Relaxed structures: Fm-3m PbF2(111) on Fm-3m SrF2(111)

1 cell of PbF2(111) on 1 of SrF2(111), with [01-1] along [10-1]; the film is strained by −2.0% and −2.0% in the plane and +2.4% along its normal. The learned potential PET-MAD placed the film on the substrate, for up to three pairs of terminations. DFT then relaxed up to 6 Å on each side of the interface, with the rest of the substrate held and the rest of the film rigid, and the same atoms of each slab alone.

The interface (24 F, 6 Pb and 6 Sr atoms), relaxed in r2SCAN+rVV10:
36
Lattice="4.0827 0 0 -2.0414 3.5358 0 0 0 53.76" pbc="T T F"
F 0.004 0.002 7.328
Sr 2.043 1.178 8.144
F 0.004 2.357 8.982
F 2.043 1.18 10.62
Sr -0.002 2.357 11.46
F 0 0 12.296
F 0 2.357 13.963
Sr 0 0 14.796
F 2.041 1.179 15.63
F 0 0 17.297
Sr 2.041 1.179 18.13
F 0 2.357 18.963
F 2.041 1.179 20.63
Sr 0 2.357 21.459
F 0 0 22.296
F 0 2.357 23.961
Sr -2.041 3.535 24.79
F 2.041 1.178 25.625
F -2.041 3.535 27.294
Pb 2.042 1.177 28.192
F 0 2.356 29.104
F 2.042 1.177 30.78
Pb 0.001 2.355 31.68
F 2.042 3.534 32.585
F 0.001 2.355 34.271
Pb -2.04 3.534 35.17
F 2.042 1.177 36.07
F -2.04 3.534 37.756
Pb 2.042 1.177 38.655
F 0.001 2.355 39.555
F 2.042 1.177 41.242
Pb -0.001 2.349 42.158
F 2.043 3.526 43.111
F -0.004 2.345 44.659
Pb 2.036 3.52 45.625
F 2.036 1.166 46.391

The strained slab of Fm-3m PbF2(111) alone (12 F and 6 Pb atoms), relaxed in r2SCAN+rVV10:
18
Lattice="4.0827 0 0 -2.0414 3.5358 0 0 0 32" pbc="T T F"
F -2.04 3.534 6.561
Pb 2.042 1.177 7.32
F 0.002 2.357 8.272
F 2.044 1.178 9.806
Pb 0.002 2.355 10.767
F -2.038 3.531 11.673
F 0.003 2.353 13.36
Pb -2.038 3.531 14.259
F 2.045 1.174 15.159
F -2.038 3.531 16.845
Pb 2.045 1.174 17.744
F 0.003 2.353 18.644
F 2.045 1.174 20.33
Pb 0.001 2.347 21.246
F 2.045 3.524 22.199
F -0.001 2.343 23.747
Pb 2.038 3.518 24.714
F 2.039 1.163 25.48
